Relaxed structures from a DFT study of HCO adsorbed on Si-terminated NiSi2(111)

They can include metastable forms and reference structures, such as a clean host or a free molecule. Learned potentials proposed many of the starting structures, and made any amorphous part.

A slab (CHNi36OSi72), relaxed in rev-vdW-DF2 with the first 54 atoms held:
111
Lattice="11.5344 0 0 -5.7672 9.9891 0 0 0 27.5" pbc="T T F"
Si 0 2.22 6
Si 3.845 2.22 6
Si 7.69 2.22 6
Si -1.922 5.55 6
Si 1.922 5.55 6
Si 5.767 5.55 6
Si -3.845 8.879 6
Si 0 8.879 6
Si 3.845 8.879 6
Ni 1.922 1.11 6.785
Ni 5.767 1.11 6.785
Ni 9.612 1.11 6.785
Ni 0 4.44 6.785
Ni 3.845 4.44 6.785
Ni 7.69 4.44 6.785
Ni -1.922 7.769 6.785
Ni 1.922 7.769 6.785
Ni 5.767 7.769 6.785
Si 0 0 7.57
Si 3.845 0 7.57
Si 7.69 0 7.57
Si -1.922 3.33 7.57
Si 1.922 3.33 7.57
Si 5.767 3.33 7.57
Si -3.845 6.659 7.57
Si 0 6.659 7.57
Si 3.845 6.659 7.57
Si 1.922 1.11 9.139
Si 5.767 1.11 9.139
Si 9.612 1.11 9.139
Si 0 4.44 9.139
Si 3.845 4.44 9.139
Si 7.69 4.44 9.139
Si -1.922 7.769 9.139
Si 1.922 7.769 9.139
Si 5.767 7.769 9.139
Ni 0 0 9.924
Ni 3.845 0 9.924
Ni 7.69 0 9.924
Ni -1.922 3.33 9.924
Ni 1.922 3.33 9.924
Ni 5.767 3.33 9.924
Ni -3.845 6.659 9.924
Ni 0 6.659 9.924
Ni 3.845 6.659 9.924
Si 0 2.22 10.709
Si 3.845 2.22 10.709
Si 7.69 2.22 10.709
Si -1.922 5.55 10.709
Si 1.922 5.55 10.709
Si 5.767 5.55 10.709
Si -3.845 8.879 10.709
Si 0 8.879 10.709
Si 3.845 8.879 10.709
Si -1.894 3.303 12.278
Si 1.956 3.314 12.273
Si 5.797 3.314 12.279
Si -3.825 6.645 12.274
Si 0.029 6.639 12.271
Si 3.868 6.664 12.273
Si -5.732 9.972 12.274
Si -1.889 9.967 12.271
Si 1.96 9.966 12.28
Ni 0.038 2.199 13.049
Ni 5.772 5.55 13.044
Ni 3.876 2.196 13.055
Ni 7.721 2.187 13.061
Ni -1.896 5.53 13.054
Ni 1.955 5.54 13.061
Ni 0.033 8.848 13.062
Ni -3.809 8.859 13.06
Ni 3.894 8.88 13.104
Si 0.033 4.417 13.833
Si 7.697 4.419 13.8
Si 1.955 1.088 13.857
Si 5.8 1.078 13.851
Si 9.654 1.117 13.91
Si 3.874 4.419 13.851
Si -1.886 7.746 13.855
Si 1.967 7.757 13.869
Si 5.813 7.752 13.896
Si 0.084 2.179 15.439
Si 3.898 2.18 15.427
Si -1.896 5.503 15.408
Si 1.976 5.531 15.442
Si 5.783 5.538 15.427
Si 0.059 8.81 15.448
Si -3.777 8.873 15.439
Si 7.733 2.162 15.462
Si 3.944 8.868 15.5
Ni 0.05 4.406 16.12
Ni 7.646 4.37 16.061
Ni 5.81 1.029 16.152
Ni 1.994 1.085 16.167
Ni 9.689 1.139 16.241
Ni 3.88 4.407 16.157
Ni -1.874 7.696 16.166
Ni 2.011 7.748 16.175
Ni 5.887 7.723 16.225
Si 5.775 3.249 16.89
Si 1.954 3.308 16.885
Si 0.064 6.615 16.903
Si 3.927 6.624 16.926
Si -1.876 9.922 16.887
Si -5.693 9.966 16.934
Si 1.99 9.971 16.909
Si -1.899 3.436 16.965
Si -3.719 6.566 17.019
C 7.906 4.926 18.013
O -2.436 4.276 18.382
H 7.116 4.78 18.766

A slab (CHNi36OSi72), relaxed in rev-vdW-DF2 with the first 54 atoms held:
111
Lattice="11.5344 0 0 -5.7672 9.9891 0 0 0 27.5" pbc="T T F"
Si 0 2.22 6
Si 3.845 2.22 6
Si 7.69 2.22 6
Si -1.922 5.55 6
Si 1.922 5.55 6
Si 5.767 5.55 6
Si -3.845 8.879 6
Si 0 8.879 6
Si 3.845 8.879 6
Ni 1.922 1.11 6.785
Ni 5.767 1.11 6.785
Ni 9.612 1.11 6.785
Ni 0 4.44 6.785
Ni 3.845 4.44 6.785
Ni 7.69 4.44 6.785
Ni -1.922 7.769 6.785
Ni 1.922 7.769 6.785
Ni 5.767 7.769 6.785
Si 0 0 7.57
Si 3.845 0 7.57
Si 7.69 0 7.57
Si -1.922 3.33 7.57
Si 1.922 3.33 7.57
Si 5.767 3.33 7.57
Si -3.845 6.659 7.57
Si 0 6.659 7.57
Si 3.845 6.659 7.57
Si 1.922 1.11 9.139
Si 5.767 1.11 9.139
Si 9.612 1.11 9.139
Si 0 4.44 9.139
Si 3.845 4.44 9.139
Si 7.69 4.44 9.139
Si -1.922 7.769 9.139
Si 1.922 7.769 9.139
Si 5.767 7.769 9.139
Ni 0 0 9.924
Ni 3.845 0 9.924
Ni 7.69 0 9.924
Ni -1.922 3.33 9.924
Ni 1.922 3.33 9.924
Ni 5.767 3.33 9.924
Ni -3.845 6.659 9.924
Ni 0 6.659 9.924
Ni 3.845 6.659 9.924
Si 0 2.22 10.709
Si 3.845 2.22 10.709
Si 7.69 2.22 10.709
Si -1.922 5.55 10.709
Si 1.922 5.55 10.709
Si 5.767 5.55 10.709
Si -3.845 8.879 10.709
Si 0 8.879 10.709
Si 3.845 8.879 10.709
Si -1.889 3.31 12.277
Si 1.955 3.312 12.273
Si 5.801 3.312 12.273
Si -3.811 6.641 12.273
Si 0.033 6.64 12.273
Si 3.878 6.64 12.277
Si -5.736 9.969 12.274
Si -1.889 9.971 12.264
Si 1.958 9.969 12.274
Ni 0.04 2.197 13.061
Ni 3.88 2.194 13.057
Ni 7.721 2.197 13.062
Ni -1.887 5.532 13.063
Ni 1.957 5.53 13.064
Ni 5.805 5.529 13.063
Ni -3.803 8.864 13.058
Ni 0.031 8.863 13.057
Ni 3.881 8.857 13.072
Si 3.883 4.414 13.834
Si 1.954 7.75 13.836
Si 5.812 7.75 13.837
Si 1.962 1.089 13.857
Si 5.803 1.089 13.857
Si 9.65 1.093 13.853
Si 0.036 4.415 13.854
Si 7.731 4.415 13.853
Si -1.884 7.749 13.854
Si 0.059 2.185 15.446
Si 3.9 2.192 15.436
Si 7.742 2.183 15.446
Si -1.866 5.523 15.447
Si -3.787 8.85 15.436
Si 0.053 8.851 15.436
Si 1.966 5.511 15.456
Si 5.838 5.51 15.453
Si 3.901 8.846 15.469
Ni 3.902 4.404 16.121
Ni 1.961 7.742 16.124
Ni 5.84 7.741 16.125
Ni 1.981 1.081 16.167
Ni 5.82 1.081 16.167
Ni 9.668 1.081 16.16
Ni 0.048 4.401 16.164
Ni 7.755 4.4 16.161
Ni -1.867 7.742 16.164
Si -1.867 3.293 16.877
Si 1.993 3.311 16.898
Si 5.809 3.31 16.897
Si -3.796 6.631 16.895
Si 0.06 6.632 16.896
Si 3.901 6.625 16.876
Si -5.71 9.944 16.898
Si 1.974 9.945 16.899
Si -1.867 9.959 16.868
C 3.866 6.88 18.813
H 3.878 7.966 19.124
O 3.832 5.99 19.629
